Relaxed crystal structures

ZrTa3N4 (Pm-3m), relaxed in r2SCAN:
{"group": "Pm-3m", "cell": {"a": 4.439}, "sites": [["Zr", "1a", 0, 0, 0], ["Ta", "3c", 0, 0.5, 0.5], ["N", "1b", 0.5, 0.5, 0.5], ["N", "3d", 0.5, 0, 0]]}

HfTa3N4 (Pm-3m), relaxed in r2SCAN:
{"group": "Pm-3m", "cell": {"a": 4.427}, "sites": [["Hf", "1a", 0, 0, 0], ["Ta", "3c", 0, 0.5, 0.5], ["N", "1b", 0.5, 0.5, 0.5], ["N", "3d", 0.5, 0, 0]]}

ZrNb3N4 (Pm-3m), relaxed in r2SCAN:
{"group": "Pm-3m", "cell": {"a": 4.455}, "sites": [["Zr", "1a", 0, 0, 0], ["Nb", "3c", 0, 0.5, 0.5], ["N", "1b", 0.5, 0.5, 0.5], ["N", "3d", 0.5, 0, 0]]}

TaN (Fm-3m), relaxed in r2SCAN:
{"group": "Fm-3m", "cell": {"a": 4.396}, "sites": [["Ta", "4a", 0, 0, 0], ["N", "4b", 0.5, 0.5, 0.5]]}

ZrTa3N4 (Pm-3m), relaxed in PBEsol:
{"group": "Pm-3m", "cell": {"a": 4.415}, "sites": [["Zr", "1a", 0, 0, 0], ["Ta", "3c", 0, 0.5, 0.5], ["N", "1b", 0.5, 0.5, 0.5], ["N", "3d", 0.5, 0, 0]]}
